Relaxed point defects in RuZn6 (Fm-3m)

Each is one defect in a periodic cell, named by the atoms that it adds and removes. Nearby atoms may have rearranged, and its site needn't be the most stable one. Unless it was free, the lattice is the bulk crystal's, which may come from another functional.

One Zn vacancy (Ru8Zn47), relaxed in r2SCAN:
55
Lattice="7.4698 0 -7.4698 -7.4698 -7.4698 0 0 7.4698 -7.4698" pbc="T T T"
Zn -1.719 0.052 -13.071
Zn 1.719 0.052 -13.071
Zn 3.641 1.867 -13.072
Zn 5.559 3.721 -13.068
Zn -1.719 1.867 -11.257
Zn 1.719 1.867 -11.257
Zn -1.834 -1.86 -11.229
Zn 1.834 -1.86 -11.229
Ru -3.681 0.002 -11.207
Ru 3.681 0.002 -11.207
Zn 5.559 1.872 -11.218
Zn 1.904 5.61 -11.202
Zn -1.834 -3.759 -9.329
Zn 1.834 -3.759 -9.329
Zn -3.691 -1.867 -9.337
Zn 0 -1.867 -9.337
Zn 3.691 -1.867 -9.337
Zn -5.566 -0.003 -9.345
Zn -1.834 0.024 -9.345
Zn 1.834 0.024 -9.345
Zn 5.566 -0.003 -9.345
Zn 0 1.924 -9.29
Zn 3.735 1.867 -9.337
Zn 1.904 3.738 -9.33
Ru -3.681 -3.737 -7.467
Ru 3.681 -3.737 -7.467
Zn -5.566 -1.875 -7.473
Zn 5.566 -1.875 -7.473
Ru 0 0.017 -7.453
Zn -1.911 1.863 -7.456
Zn 1.911 1.863 -7.456
Zn -1.719 -5.602 -7.418
Zn 1.719 -5.602 -7.418
Zn -1.834 -1.875 -7.446
Zn 1.834 -1.875 -7.446
Zn 0 5.555 -5.659
Zn -3.641 -5.602 -5.602
Zn -1.719 -3.787 -5.603
Zn 1.719 -3.787 -5.603
Zn -5.559 -3.748 -5.598
Zn -3.735 -1.867 -5.602
Zn 3.735 -1.867 -5.602
Zn -1.911 0.014 -5.607
Zn 1.911 0.014 -5.607
Zn 0 1.867 -5.602
Zn 0 -1.82 -5.546
Ru 0 3.718 -3.752
Zn -5.559 -5.598 -3.748
Ru 0 -3.654 -3.654
Zn -1.904 -1.86 -3.732
Zn -3.735 -5.602 -1.867
Zn -1.904 -3.732 -1.86
Zn 0 -1.867 -1.867
Zn 0 1.811 -1.915
Ru 0 -0.081 -0.081

One Ru vacancy (Ru7Zn48), relaxed in r2SCAN:
55
Lattice="7.4698 0 -7.4698 -7.4698 -7.4698 0 0 7.4698 -7.4698" pbc="T T T"
Zn -1.842 -1.842 -11.232
Zn 1.842 -1.842 -11.232
Zn -1.842 1.842 -11.232
Zn 1.842 1.842 -11.232
Zn -1.842 -3.762 -9.312
Zn 1.842 -3.762 -9.312
Zn 0 -1.875 -9.345
Zn -3.762 -1.842 -9.312
Zn 3.762 -1.842 -9.312
Zn -1.875 0 -9.345
Zn 1.875 0 -9.345
Zn -3.762 1.842 -9.312
Zn 3.762 1.842 -9.312
Zn 0 1.875 -9.345
Zn -1.842 3.762 -9.312
Zn 1.842 3.762 -9.312
Zn -1.875 -1.875 -7.47
Zn 1.875 -1.875 -7.47
Ru 0 0 -7.47
Zn 5.656 1.814 -7.47
Zn -1.875 1.875 -7.47
Zn 1.875 1.875 -7.47
Ru 3.735 3.735 -7.47
Zn 1.814 5.656 -7.47
Zn 0 -5.656 -5.656
Zn -5.656 0 -5.656
Zn 5.656 0 -5.656
Zn 0 5.656 -5.656
Zn -1.842 -3.762 -5.627
Zn 1.842 -3.762 -5.627
Zn 0 -1.875 -5.594
Zn -3.762 -1.842 -5.627
Zn 3.762 -1.842 -5.627
Zn -1.875 0 -5.594
Zn 1.875 0 -5.594
Zn -3.762 1.842 -5.627
Zn 3.762 1.842 -5.627
Zn 0 1.875 -5.594
Zn -1.842 3.762 -5.627
Zn 1.842 3.762 -5.627
Ru 0 -3.735 -3.735
Zn -1.842 -1.842 -3.708
Zn 1.842 -1.842 -3.708
Ru -3.735 0 -3.735
Ru 3.735 0 -3.735
Zn -1.842 1.842 -3.708
Zn 1.842 1.842 -3.708
Ru 0 3.735 -3.735
Zn 0 -1.814 -1.814
Zn -1.814 0 -1.814
Zn 1.814 0 -1.814
Zn 0 1.814 -1.814
Zn -5.656 -5.656 0
Ru -3.735 -3.735 0
Zn -1.814 -1.814 0

One interstitial H atom (HRu2Zn12), relaxed in r2SCAN with the lattice free:
15
Lattice="-3.6327 0.0001 3.7919 3.6328 -0.0001 3.7919 0.0001 7.6782 0" pbc="T T T"
Zn 0.024 1.86 2.009
Zn -1.862 3.796 2.025
Zn 0.024 5.732 2.009
Zn -1.716 7.635 2.17
Zn -1.874 1.924 3.83
Zn 1.953 2.069 3.83
Ru 0.038 3.796 3.83
Zn 1.953 5.523 3.83
Zn -1.874 5.668 3.83
H 1.822 7.635 3.83
Ru 3.471 7.635 3.83
Zn -1.716 7.635 5.489
Zn -1.862 3.796 5.635
Zn 0.024 1.86 5.65
Zn 0.024 5.732 5.65
